Relaxed structures from a DFT study of an adlayer of NH3 on Pt(111)

They can include metastable forms and reference structures, such as a clean host or a free molecule. Learned potentials proposed many of the starting structures, and made any amorphous part.

A slab (H3NPt76), relaxed in rev-vdW-DF2 with the first 38 atoms held:
80
Lattice="12.1874 0 0 -6.0937 10.5546 0 0 0 22.5" pbc="T T F"
Pt 0 0 6
Pt 4.811 0.555 6
Pt 9.622 1.111 6
Pt 2.245 1.667 6
Pt 7.056 2.222 6
Pt -0.321 2.777 6
Pt 4.49 3.333 6
Pt 9.301 3.889 6
Pt 1.924 4.444 6
Pt 6.735 5 6
Pt -0.641 5.555 6
Pt 4.169 6.111 6
Pt -3.207 6.666 6
Pt 1.604 7.222 6
Pt 6.414 7.777 6
Pt -0.962 8.333 6
Pt 3.849 8.888 6
Pt -3.528 9.444 6
Pt 1.283 9.999 6
Pt 3.207 0.37 8.283
Pt 8.018 0.926 8.283
Pt 0.641 1.481 8.283
Pt 5.452 2.037 8.283
Pt 10.263 2.592 8.283
Pt 2.886 3.148 8.283
Pt 7.697 3.703 8.283
Pt 0.321 4.259 8.283
Pt 5.132 4.814 8.283
Pt -2.245 5.37 8.283
Pt 2.566 5.925 8.283
Pt 7.377 6.481 8.283
Pt 0 7.036 8.283
Pt 4.811 7.592 8.283
Pt -2.566 8.147 8.283
Pt 2.245 8.703 8.283
Pt -5.132 9.258 8.283
Pt -0.321 9.814 8.283
Pt 4.49 10.369 8.283
Pt 1.608 0.183 10.542
Pt 11.228 1.297 10.535
Pt 3.853 1.849 10.543
Pt 1.289 2.961 10.542
Pt -1.278 4.069 10.536
Pt 3.534 4.628 10.536
Pt 8.341 5.183 10.543
Pt 0.966 5.738 10.54
Pt 5.773 6.293 10.535
Pt -1.601 6.847 10.544
Pt 3.209 7.406 10.543
Pt -4.167 7.959 10.542
Pt 0.643 8.516 10.536
Pt 5.454 9.072 10.541
Pt -1.919 9.624 10.536
Pt 2.889 10.183 10.543
Pt 6.424 0.751 10.572
Pt 8.65 2.405 10.574
Pt 6.107 3.505 10.575
Pt 0.013 0.005 12.836
Pt 4.797 0.545 12.829
Pt 9.657 1.105 12.83
Pt 2.249 1.674 12.84
Pt -0.309 2.785 12.837
Pt 4.47 3.35 12.831
Pt 9.331 3.916 12.828
Pt 1.928 4.455 12.837
Pt 6.741 5.039 12.83
Pt -0.627 5.563 12.837
Pt 4.176 6.119 12.837
Pt -3.197 6.678 12.841
Pt 1.611 7.222 12.837
Pt 6.422 7.79 12.836
Pt -0.955 8.337 12.837
Pt 3.859 8.891 12.839
Pt -3.524 9.45 12.835
Pt 1.297 9.975 12.83
Pt 7.063 2.231 12.931
N 7.065 2.223 15.052
H 6.845 1.28 15.388
H 7.99 2.502 15.391
H 6.359 2.883 15.394

A slab (H12N4Pt76), relaxed in rev-vdW-DF2 with the first 38 atoms held:
92
Lattice="12.1874 0 0 -6.0937 10.5546 0 0 0 22.5" pbc="T T F"
Pt 0 0 6
Pt 4.811 0.555 6
Pt 9.622 1.111 6
Pt 2.245 1.667 6
Pt 7.056 2.222 6
Pt -0.321 2.777 6
Pt 4.49 3.333 6
Pt 9.301 3.889 6
Pt 1.924 4.444 6
Pt 6.735 5 6
Pt -0.641 5.555 6
Pt 4.169 6.111 6
Pt -3.207 6.666 6
Pt 1.604 7.222 6
Pt 6.414 7.777 6
Pt -0.962 8.333 6
Pt 3.849 8.888 6
Pt -3.528 9.444 6
Pt 1.283 9.999 6
Pt 3.207 0.37 8.283
Pt 8.018 0.926 8.283
Pt 0.641 1.481 8.283
Pt 5.452 2.037 8.283
Pt 10.263 2.592 8.283
Pt 2.886 3.148 8.283
Pt 7.697 3.703 8.283
Pt 0.321 4.259 8.283
Pt 5.132 4.814 8.283
Pt -2.245 5.37 8.283
Pt 2.566 5.925 8.283
Pt 7.377 6.481 8.283
Pt 0 7.036 8.283
Pt 4.811 7.592 8.283
Pt -2.566 8.147 8.283
Pt 2.245 8.703 8.283
Pt -5.132 9.258 8.283
Pt -0.321 9.814 8.283
Pt 4.49 10.369 8.283
Pt 1.289 2.958 10.524
Pt 6.097 3.514 10.546
Pt 0.965 5.733 10.537
Pt -1.603 6.848 10.536
Pt -4.17 7.954 10.525
Pt 0.645 8.514 10.537
Pt 2.887 10.183 10.524
Pt 1.597 0.179 10.57
Pt 6.412 0.734 10.558
Pt 11.234 1.286 10.571
Pt 3.86 1.835 10.554
Pt 8.671 2.414 10.554
Pt -1.29 4.069 10.556
Pt 3.532 4.63 10.555
Pt 8.346 5.176 10.557
Pt 5.762 6.292 10.555
Pt 3.216 7.394 10.556
Pt 5.457 9.079 10.568
Pt -1.917 9.633 10.555
Pt 9.607 1.091 12.839
Pt 2.248 1.693 12.834
Pt 7.06 2.221 12.83
Pt -0.296 2.797 12.834
Pt 4.499 3.332 12.831
Pt 1.913 4.434 12.838
Pt 6.742 4.994 12.832
Pt -0.619 5.573 12.836
Pt -3.197 6.686 12.839
Pt 1.585 7.226 12.837
Pt 6.444 7.765 12.834
Pt -0.948 8.305 12.839
Pt 3.831 8.895 12.833
Pt -3.515 9.414 12.833
Pt 1.306 9.982 12.839
Pt 0.005 0 12.899
Pt 4.811 0.544 12.89
Pt 9.318 3.884 12.893
Pt 4.17 6.121 12.892
N 4.856 0.495 15.023
N 9.331 3.943 15.025
N 4.109 6.099 15.024
N -6.085 10.549 15.032
H 5.835 0.415 15.312
H 0.436 0.87 15.35
H -1.88 3.932 15.336
H 8.872 4.812 15.316
H 3.563 5.281 15.313
H 3.653 6.961 15.337
H -5.539 9.74 15.345
H -1.77 10.23 15.333
H 5.131 10.48 15.349
H 4.439 1.36 15.377
H 8.823 3.126 15.376
H 5.069 6.04 15.375

A slab (H12N4Pt76), relaxed in rev-vdW-DF2 with the first 38 atoms held:
92
Lattice="12.1874 0 0 -6.0937 10.5546 0 0 0 22.5" pbc="T T F"
Pt 0 0 6
Pt 4.811 0.555 6
Pt 9.622 1.111 6
Pt 2.245 1.667 6
Pt 7.056 2.222 6
Pt -0.321 2.777 6
Pt 4.49 3.333 6
Pt 9.301 3.889 6
Pt 1.924 4.444 6
Pt 6.735 5 6
Pt -0.641 5.555 6
Pt 4.169 6.111 6
Pt -3.207 6.666 6
Pt 1.604 7.222 6
Pt 6.414 7.777 6
Pt -0.962 8.333 6
Pt 3.849 8.888 6
Pt -3.528 9.444 6
Pt 1.283 9.999 6
Pt 3.207 0.37 8.283
Pt 8.018 0.926 8.283
Pt 0.641 1.481 8.283
Pt 5.452 2.037 8.283
Pt 10.263 2.592 8.283
Pt 2.886 3.148 8.283
Pt 7.697 3.703 8.283
Pt 0.321 4.259 8.283
Pt 5.132 4.814 8.283
Pt -2.245 5.37 8.283
Pt 2.566 5.925 8.283
Pt 7.377 6.481 8.283
Pt 0 7.036 8.283
Pt 4.811 7.592 8.283
Pt -2.566 8.147 8.283
Pt 2.245 8.703 8.283
Pt -5.132 9.258 8.283
Pt -0.321 9.814 8.283
Pt 4.49 10.369 8.283
Pt 3.851 1.845 10.537
Pt 1.283 2.96 10.536
Pt -1.283 4.066 10.525
Pt 3.531 4.625 10.538
Pt 5.773 6.295 10.524
Pt -1.919 9.624 10.525
Pt 2.89 10.18 10.545
Pt 1.596 0.181 10.556
Pt 6.418 0.742 10.555
Pt 11.232 1.288 10.557
Pt 8.649 2.404 10.555
Pt 6.102 3.505 10.557
Pt 8.343 5.19 10.568
Pt 0.969 5.745 10.555
Pt -1.611 6.845 10.57
Pt 3.205 7.4 10.558
Pt -4.161 7.952 10.571
Pt 0.652 8.501 10.554
Pt 5.463 9.079 10.554
Pt 4.799 0.546 12.837
Pt 9.627 1.106 12.831
Pt 2.267 1.685 12.836
Pt -0.311 2.797 12.839
Pt 4.471 3.338 12.838
Pt 9.329 3.877 12.834
Pt 1.938 4.416 12.84
Pt 6.716 5.007 12.833
Pt -0.629 5.526 12.832
Pt 4.191 6.094 12.839
Pt 6.399 7.758 12.839
Pt -0.959 8.359 12.834
Pt 3.853 8.887 12.83
Pt -3.504 9.463 12.833
Pt 1.291 9.998 12.831
Pt 7.055 2.233 12.892
Pt -3.203 6.666 12.899
Pt 1.603 7.21 12.89
Pt -6.077 10.55 12.892
N 0.028 0.051 15.025
N 7.001 2.209 15.024
N -3.198 6.659 15.032
N 1.645 7.165 15.023
H 0.994 0.198 15.332
H 11.621 0.831 15.321
H 6.62 1.304 15.318
H 6.391 2.972 15.334
H -2.58 5.904 15.344
H 1.287 6.254 15.328
H 8.029 6.5 15.349
H 2.618 7.285 15.319
H 7.955 2.334 15.374
H -2.853 7.569 15.351
H 1.059 7.927 15.375
H 5.755 9.715 15.374

A slab (H12N4Pt76), relaxed in rev-vdW-DF2 with the first 38 atoms held:
92
Lattice="12.1874 0 0 -6.0937 10.5546 0 0 0 22.5" pbc="T T F"
Pt 0 0 6
Pt 4.811 0.555 6
Pt 9.622 1.111 6
Pt 2.245 1.667 6
Pt 7.056 2.222 6
Pt -0.321 2.777 6
Pt 4.49 3.333 6
Pt 9.301 3.889 6
Pt 1.924 4.444 6
Pt 6.735 5 6
Pt -0.641 5.555 6
Pt 4.169 6.111 6
Pt -3.207 6.666 6
Pt 1.604 7.222 6
Pt 6.414 7.777 6
Pt -0.962 8.333 6
Pt 3.849 8.888 6
Pt -3.528 9.444 6
Pt 1.283 9.999 6
Pt 3.207 0.37 8.283
Pt 8.018 0.926 8.283
Pt 0.641 1.481 8.283
Pt 5.452 2.037 8.283
Pt 10.263 2.592 8.283
Pt 2.886 3.148 8.283
Pt 7.697 3.703 8.283
Pt 0.321 4.259 8.283
Pt 5.132 4.814 8.283
Pt -2.245 5.37 8.283
Pt 2.566 5.925 8.283
Pt 7.377 6.481 8.283
Pt 0 7.036 8.283
Pt 4.811 7.592 8.283
Pt -2.566 8.147 8.283
Pt 2.245 8.703 8.283
Pt -5.132 9.258 8.283
Pt -0.321 9.814 8.283
Pt 4.49 10.369 8.283
Pt 1.605 0.181 10.538
Pt 1.288 2.956 10.525
Pt 6.096 3.516 10.539
Pt 8.339 5.179 10.53
Pt -4.165 7.954 10.522
Pt 0.644 8.512 10.533
Pt 5.454 9.07 10.542
Pt 2.887 10.188 10.549
Pt 6.404 0.736 10.575
Pt 11.217 1.29 10.557
Pt 3.853 1.842 10.556
Pt 8.668 2.39 10.554
Pt -1.276 4.077 10.566
Pt 3.532 4.637 10.55
Pt 0.954 5.733 10.574
Pt 5.767 6.291 10.564
Pt -1.597 6.838 10.557
Pt 3.212 7.392 10.552
Pt -1.921 9.633 10.552
Pt 2.225 1.664 12.84
Pt 7.052 2.246 12.84
Pt -0.296 2.766 12.831
Pt 4.498 3.331 12.83
Pt 9.287 3.898 12.834
Pt 1.935 4.41 12.836
Pt 6.761 4.991 12.841
Pt -3.229 6.674 12.835
Pt 1.603 7.242 12.839
Pt 6.434 7.794 12.833
Pt -0.962 8.334 12.827
Pt 3.862 8.884 12.827
Pt -3.54 9.422 12.832
Pt 1.29 9.974 12.839
Pt -6.068 10.538 12.841
Pt 4.81 0.554 12.895
Pt 9.626 1.115 12.89
Pt -0.64 5.549 12.897
Pt 4.175 6.107 12.891
N 4.742 0.545 15.028
N 9.65 1.081 15.023
N -0.67 5.569 15.03
N 4.223 6.112 15.024
H 9.142 0.246 15.329
H 3.76 0.625 15.311
H 10.628 1.04 15.328
H -1.648 5.601 15.333
H 5.197 6.241 15.316
H -0.167 6.406 15.342
H 5.284 1.345 15.368
H 9.194 1.932 15.363
H -0.208 4.719 15.365
H 3.861 5.213 15.355
H 3.641 6.887 15.354
H -0.951 10.216 15.357

A slab (H12N4Pt76), relaxed in rev-vdW-DF2 with the first 38 atoms held:
92
Lattice="12.1874 0 0 -6.0937 10.5546 0 0 0 22.5" pbc="T T F"
Pt 0 0 6
Pt 4.811 0.555 6
Pt 9.622 1.111 6
Pt 2.245 1.667 6
Pt 7.056 2.222 6
Pt -0.321 2.777 6
Pt 4.49 3.333 6
Pt 9.301 3.889 6
Pt 1.924 4.444 6
Pt 6.735 5 6
Pt -0.641 5.555 6
Pt 4.169 6.111 6
Pt -3.207 6.666 6
Pt 1.604 7.222 6
Pt 6.414 7.777 6
Pt -0.962 8.333 6
Pt 3.849 8.888 6
Pt -3.528 9.444 6
Pt 1.283 9.999 6
Pt 3.207 0.37 8.283
Pt 8.018 0.926 8.283
Pt 0.641 1.481 8.283
Pt 5.452 2.037 8.283
Pt 10.263 2.592 8.283
Pt 2.886 3.148 8.283
Pt 7.697 3.703 8.283
Pt 0.321 4.259 8.283
Pt 5.132 4.814 8.283
Pt -2.245 5.37 8.283
Pt 2.566 5.925 8.283
Pt 7.377 6.481 8.283
Pt 0 7.036 8.283
Pt 4.811 7.592 8.283
Pt -2.566 8.147 8.283
Pt 2.245 8.703 8.283
Pt -5.132 9.258 8.283
Pt -0.321 9.814 8.283
Pt 4.49 10.369 8.283
Pt 1.605 0.179 10.53
Pt 11.229 1.29 10.538
Pt 8.666 2.412 10.55
Pt 6.096 3.517 10.538
Pt 5.777 6.29 10.53
Pt -1.601 6.849 10.529
Pt -4.167 7.958 10.519
Pt 0.641 8.511 10.539
Pt 6.408 0.735 10.552
Pt 3.858 1.84 10.571
Pt 1.29 2.967 10.552
Pt -1.288 4.068 10.571
Pt 3.519 4.623 10.552
Pt 8.347 5.174 10.565
Pt 0.973 5.726 10.553
Pt 3.213 7.412 10.568
Pt 5.446 9.068 10.566
Pt -1.918 9.633 10.563
Pt 2.894 10.173 10.551
Pt 0.021 0.012 12.84
Pt 9.63 1.11 12.829
Pt 2.236 1.642 12.836
Pt 7.062 2.222 12.826
Pt -0.314 2.751 12.838
Pt 4.515 3.344 12.839
Pt 6.723 5.005 12.843
Pt -0.646 5.578 12.833
Pt 4.2 6.104 12.834
Pt -3.2 6.697 12.834
Pt 1.591 7.23 12.838
Pt 6.447 7.759 12.832
Pt -0.953 8.309 12.844
Pt -3.546 9.426 12.833
Pt 1.287 9.995 12.83
Pt 4.806 0.554 12.896
Pt 9.309 3.898 12.896
Pt 1.929 4.442 12.889
Pt 3.862 8.877 12.896
N 4.799 0.488 15.028
N 9.262 3.931 15.029
N 1.928 4.436 15.023
N 3.916 8.895 15.028
H 3.823 0.474 15.341
H 1.521 3.55 15.336
H 8.28 3.963 15.319
H 2.898 4.525 15.339
H -2.431 4.772 15.344
H 1.365 5.231 15.34
H 4.414 8.056 15.34
H 4.417 9.739 15.322
H -0.814 10.185 15.316
H 5.287 1.317 15.38
H 9.719 3.083 15.377
H 2.953 8.903 15.376

A slab (H18N6Pt76), relaxed in rev-vdW-DF2 with the first 38 atoms held:
100
Lattice="12.1874 0 0 -6.0937 10.5546 0 0 0 22.5" pbc="T T F"
Pt 0 0 6
Pt 4.811 0.555 6
Pt 9.622 1.111 6
Pt 2.245 1.667 6
Pt 7.056 2.222 6
Pt -0.321 2.777 6
Pt 4.49 3.333 6
Pt 9.301 3.889 6
Pt 1.924 4.444 6
Pt 6.735 5 6
Pt -0.641 5.555 6
Pt 4.169 6.111 6
Pt -3.207 6.666 6
Pt 1.604 7.222 6
Pt 6.414 7.777 6
Pt -0.962 8.333 6
Pt 3.849 8.888 6
Pt -3.528 9.444 6
Pt 1.283 9.999 6
Pt 3.207 0.37 8.283
Pt 8.018 0.926 8.283
Pt 0.641 1.481 8.283
Pt 5.452 2.037 8.283
Pt 10.263 2.592 8.283
Pt 2.886 3.148 8.283
Pt 7.697 3.703 8.283
Pt 0.321 4.259 8.283
Pt 5.132 4.814 8.283
Pt -2.245 5.37 8.283
Pt 2.566 5.925 8.283
Pt 7.377 6.481 8.283
Pt 0 7.036 8.283
Pt 4.811 7.592 8.283
Pt -2.566 8.147 8.283
Pt 2.245 8.703 8.283
Pt -5.132 9.258 8.283
Pt -0.321 9.814 8.283
Pt 4.49 10.369 8.283
Pt 11.231 1.294 10.534
Pt 3.856 1.847 10.527
Pt 3.534 4.631 10.546
Pt 8.348 5.177 10.525
Pt 5.769 6.287 10.538
Pt -1.595 6.838 10.55
Pt -4.158 7.965 10.543
Pt 0.646 8.518 10.543
Pt 5.454 9.066 10.524
Pt 1.612 0.177 10.565
Pt 6.432 0.737 10.591
Pt 8.658 2.4 10.562
Pt 1.282 2.953 10.554
Pt 6.101 3.508 10.556
Pt -1.262 4.062 10.588
Pt 0.956 5.729 10.561
Pt 3.214 7.391 10.56
Pt -1.93 9.627 10.553
Pt 2.881 10.172 10.55
Pt 9.64 1.099 12.833
Pt 2.273 1.672 12.841
Pt 4.481 3.311 12.835
Pt 9.294 3.897 12.845
Pt 6.762 5.026 12.829
Pt -3.216 6.65 12.832
Pt 1.62 7.205 12.836
Pt 6.42 7.775 12.822
Pt -0.958 8.342 12.831
Pt 3.879 8.887 12.837
Pt 6.087 10.516 12.831
Pt 4.797 0.562 12.857
Pt 7.059 2.242 12.89
Pt -0.309 2.745 12.886
Pt 1.945 4.428 12.85
Pt -0.629 5.568 12.884
Pt 4.18 6.098 12.878
Pt -3.521 9.438 12.883
Pt 1.292 9.978 12.882
N -0.257 2.477 15.032
N 7.011 2.49 15.037
N -0.706 5.752 15.033
N 4.258 6.093 15.021
N -3.596 9.428 15.026
N 1.367 9.774 15.03
H -0.293 1.456 15.144
H 7.044 3.51 15.159
H -0.754 6.766 15.187
H 1.412 8.757 15.172
H 5.249 6.065 15.281
H -4.587 9.411 15.288
H 6.126 2.117 15.396
H 0.63 2.842 15.393
H -1.565 5.304 15.37
H 3.761 5.261 15.352
H 3.818 6.955 15.355
H -3.117 8.586 15.357
H 2.226 10.215 15.375
H -3.135 10.279 15.359
H 7.828 2.06 15.481
H -1.072 2.906 15.48
H 0.14 5.365 15.462
H 0.521 10.158 15.461

A slab (H18N6Pt76), relaxed in rev-vdW-DF2 with the first 38 atoms held:
100
Lattice="12.1874 0 0 -6.0937 10.5546 0 0 0 22.5" pbc="T T F"
Pt 0 0 6
Pt 4.811 0.555 6
Pt 9.622 1.111 6
Pt 2.245 1.667 6
Pt 7.056 2.222 6
Pt -0.321 2.777 6
Pt 4.49 3.333 6
Pt 9.301 3.889 6
Pt 1.924 4.444 6
Pt 6.735 5 6
Pt -0.641 5.555 6
Pt 4.169 6.111 6
Pt -3.207 6.666 6
Pt 1.604 7.222 6
Pt 6.414 7.777 6
Pt -0.962 8.333 6
Pt 3.849 8.888 6
Pt -3.528 9.444 6
Pt 1.283 9.999 6
Pt 3.207 0.37 8.283
Pt 8.018 0.926 8.283
Pt 0.641 1.481 8.283
Pt 5.452 2.037 8.283
Pt 10.263 2.592 8.283
Pt 2.886 3.148 8.283
Pt 7.697 3.703 8.283
Pt 0.321 4.259 8.283
Pt 5.132 4.814 8.283
Pt -2.245 5.37 8.283
Pt 2.566 5.925 8.283
Pt 7.377 6.481 8.283
Pt 0 7.036 8.283
Pt 4.811 7.592 8.283
Pt -2.566 8.147 8.283
Pt 2.245 8.703 8.283
Pt -5.132 9.258 8.283
Pt -0.321 9.814 8.283
Pt 4.49 10.369 8.283
Pt 6.426 0.742 10.542
Pt 11.23 1.297 10.543
Pt 3.851 1.845 10.524
Pt 3.534 4.628 10.534
Pt 8.346 5.18 10.528
Pt -4.163 7.965 10.546
Pt 0.651 8.51 10.525
Pt -1.928 9.62 10.538
Pt 2.895 10.171 10.549
Pt 1.611 0.17 10.559
Pt 8.653 2.406 10.553
Pt 1.278 2.951 10.55
Pt 6.102 3.51 10.566
Pt -1.266 4.07 10.591
Pt 0.961 5.733 10.562
Pt 5.772 6.286 10.555
Pt -1.597 6.841 10.556
Pt 3.227 7.395 10.588
Pt 5.446 9.062 10.561
Pt 4.816 0.553 12.82
Pt 9.626 1.122 12.829
Pt 2.276 1.666 12.836
Pt 4.484 3.296 12.833
Pt 1.943 4.432 12.833
Pt 6.763 5.005 12.841
Pt -3.217 6.644 12.835
Pt 1.596 7.23 12.845
Pt -0.936 8.359 12.829
Pt 1.273 9.983 12.832
Pt -6.078 10.539 12.835
Pt 7.063 2.217 12.882
Pt -0.311 2.758 12.882
Pt 9.287 3.895 12.859
Pt -0.638 5.575 12.891
Pt 4.181 6.079 12.886
Pt 6.436 7.762 12.851
Pt 3.861 8.902 12.884
Pt -3.517 9.431 12.878
N 6.984 2.184 15.024
N -0.23 2.549 15.03
N -0.685 5.82 15.038
N 4.23 5.818 15.032
N 3.778 9.093 15.033
N -3.436 9.434 15.021
H 4.184 4.797 15.147
H -0.188 1.532 15.17
H -0.649 6.84 15.161
H 3.721 10.108 15.183
H 7.24 1.242 15.331
H 6.018 2.403 15.287
H -2.447 9.344 15.279
H -3.818 10.325 15.349
H 7.637 2.89 15.378
H 0.631 2.987 15.372
H -1.572 5.45 15.395
H 5.121 6.175 15.392
H -3.984 8.638 15.36
H 2.922 8.64 15.369
H -1.073 2.934 15.465
H 0.13 5.387 15.48
H 3.419 6.255 15.478
H 4.625 8.715 15.466

A slab (H18N6Pt76), relaxed in rev-vdW-DF2 with the first 38 atoms held:
100
Lattice="12.1874 0 0 -6.0937 10.5546 0 0 0 22.5" pbc="T T F"
Pt 0 0 6
Pt 4.811 0.555 6
Pt 9.622 1.111 6
Pt 2.245 1.667 6
Pt 7.056 2.222 6
Pt -0.321 2.777 6
Pt 4.49 3.333 6
Pt 9.301 3.889 6
Pt 1.924 4.444 6
Pt 6.735 5 6
Pt -0.641 5.555 6
Pt 4.169 6.111 6
Pt -3.207 6.666 6
Pt 1.604 7.222 6
Pt 6.414 7.777 6
Pt -0.962 8.333 6
Pt 3.849 8.888 6
Pt -3.528 9.444 6
Pt 1.283 9.999 6
Pt 3.207 0.37 8.283
Pt 8.018 0.926 8.283
Pt 0.641 1.481 8.283
Pt 5.452 2.037 8.283
Pt 10.263 2.592 8.283
Pt 2.886 3.148 8.283
Pt 7.697 3.703 8.283
Pt 0.321 4.259 8.283
Pt 5.132 4.814 8.283
Pt -2.245 5.37 8.283
Pt 2.566 5.925 8.283
Pt 7.377 6.481 8.283
Pt 0 7.036 8.283
Pt 4.811 7.592 8.283
Pt -2.566 8.147 8.283
Pt 2.245 8.703 8.283
Pt -5.132 9.258 8.283
Pt -0.321 9.814 8.283
Pt 4.49 10.369 8.283
Pt 1.606 0.186 10.546
Pt 6.412 0.738 10.527
Pt 3.836 1.853 10.539
Pt -1.273 4.077 10.54
Pt 8.341 5.178 10.545
Pt 3.213 7.392 10.532
Pt -4.17 7.951 10.53
Pt 0.632 8.512 10.545
Pt 5.459 9.058 10.532
Pt 2.89 10.18 10.537
Pt 11.217 1.286 10.559
Pt 8.668 2.391 10.56
Pt 1.288 2.949 10.557
Pt 6.102 3.518 10.553
Pt 3.537 4.636 10.566
Pt 0.958 5.733 10.564
Pt 5.778 6.277 10.602
Pt -1.588 6.851 10.59
Pt -1.926 9.621 10.554
Pt 4.829 0.58 12.826
Pt 7.047 2.196 12.838
Pt -0.317 2.754 12.845
Pt 4.498 3.314 12.849
Pt 9.312 3.874 12.828
Pt 1.929 4.43 12.843
Pt -3.227 6.672 12.847
Pt 1.607 7.24 12.836
Pt 3.859 8.881 12.814
Pt -3.54 9.418 12.833
Pt 1.287 9.999 12.816
Pt 6.099 10.524 12.839
Pt 9.632 1.102 12.883
Pt 2.246 1.653 12.878
Pt 6.752 4.988 12.887
Pt -0.635 5.531 12.883
Pt 4.154 6.105 12.889
Pt 6.43 7.81 12.864
Pt -0.967 8.353 12.886
N 9.587 0.982 15.024
N 2.267 1.582 15.021
N 6.948 4.847 15.033
N -0.629 5.346 15.032
N 3.992 6.296 15.035
N -0.961 8.629 15.032
H -0.967 9.652 15.137
H -0.586 4.332 15.188
H 7.859 4.387 15.156
H 3.098 6.789 15.16
H 10.053 0.107 15.283
H 1.866 0.681 15.301
H 8.602 0.972 15.308
H 3.244 1.665 15.317
H 10.081 1.793 15.407
H 1.704 2.364 15.368
H 6.202 4.255 15.411
H -1.497 5.731 15.417
H 0.206 5.801 15.415
H 6.965 5.783 15.449
H 4.761 6.881 15.378
H -1.81 8.227 15.441
H -0.103 8.246 15.441
H 3.961 5.377 15.485

A slab (H18N6Pt76), relaxed in rev-vdW-DF2 with the first 38 atoms held:
100
Lattice="12.1874 0 0 -6.0937 10.5546 0 0 0 22.5" pbc="T T F"
Pt 0 0 6
Pt 4.811 0.555 6
Pt 9.622 1.111 6
Pt 2.245 1.667 6
Pt 7.056 2.222 6
Pt -0.321 2.777 6
Pt 4.49 3.333 6
Pt 9.301 3.889 6
Pt 1.924 4.444 6
Pt 6.735 5 6
Pt -0.641 5.555 6
Pt 4.169 6.111 6
Pt -3.207 6.666 6
Pt 1.604 7.222 6
Pt 6.414 7.777 6
Pt -0.962 8.333 6
Pt 3.849 8.888 6
Pt -3.528 9.444 6
Pt 1.283 9.999 6
Pt 3.207 0.37 8.283
Pt 8.018 0.926 8.283
Pt 0.641 1.481 8.283
Pt 5.452 2.037 8.283
Pt 10.263 2.592 8.283
Pt 2.886 3.148 8.283
Pt 7.697 3.703 8.283
Pt 0.321 4.259 8.283
Pt 5.132 4.814 8.283
Pt -2.245 5.37 8.283
Pt 2.566 5.925 8.283
Pt 7.377 6.481 8.283
Pt 0 7.036 8.283
Pt 4.811 7.592 8.283
Pt -2.566 8.147 8.283
Pt 2.245 8.703 8.283
Pt -5.132 9.258 8.283
Pt -0.321 9.814 8.283
Pt 4.49 10.369 8.283
Pt 6.407 0.74 10.533
Pt 11.235 1.3 10.55
Pt 8.665 2.402 10.524
Pt 3.52 4.621 10.546
Pt 8.334 5.185 10.539
Pt -1.6 6.852 10.521
Pt -4.166 7.967 10.549
Pt 0.635 8.516 10.528
Pt 2.897 10.173 10.537
Pt 1.61 0.178 10.563
Pt 3.852 1.841 10.566
Pt 1.277 2.966 10.594
Pt 6.098 3.522 10.557
Pt -1.272 4.071 10.551
Pt 0.968 5.73 10.556
Pt 5.784 6.279 10.552
Pt 3.211 7.406 10.557
Pt 5.443 9.066 10.557
Pt -1.933 9.636 10.598
Pt 12.186 -0.001 12.839
Pt 9.597 1.113 12.83
Pt 7.091 2.217 12.83
Pt 4.499 3.334 12.837
Pt 9.301 3.883 12.812
Pt -0.658 5.575 12.847
Pt 4.183 6.116 12.842
Pt -3.175 6.656 12.826
Pt 1.587 7.234 12.835
Pt 6.408 7.769 12.843
Pt 1.284 9.99 12.808
Pt 4.832 0.567 12.889
Pt 2.253 1.661 12.875
Pt -0.329 2.764 12.889
Pt 1.941 4.464 12.887
Pt 6.741 5.004 12.879
Pt -0.933 8.297 12.857
Pt 3.85 8.888 12.88
Pt -3.536 9.423 12.889
N 5.107 0.616 15.031
N -0.611 2.72 15.034
N 2.075 4.63 15.032
N 6.863 4.959 15.02
N 3.738 8.919 15.022
N -3.682 9.252 15.036
H 5.987 1.134 15.149
H 10.699 2.197 15.148
H 2.943 5.161 15.179
H -4.55 8.719 15.175
H 6.919 3.974 15.299
H 7.72 5.459 15.28
H 2.862 8.453 15.28
H 3.726 9.902 15.311
H -0.734 3.677 15.381
H 1.271 5.165 15.379
H 6.031 5.413 15.406
H 4.551 8.425 15.398
H -2.88 8.72 15.386
H -0.873 10.214 15.381
H 4.336 1.115 15.485
H 0.161 2.228 15.493
H 2.149 3.702 15.459
H -3.762 10.179 15.464
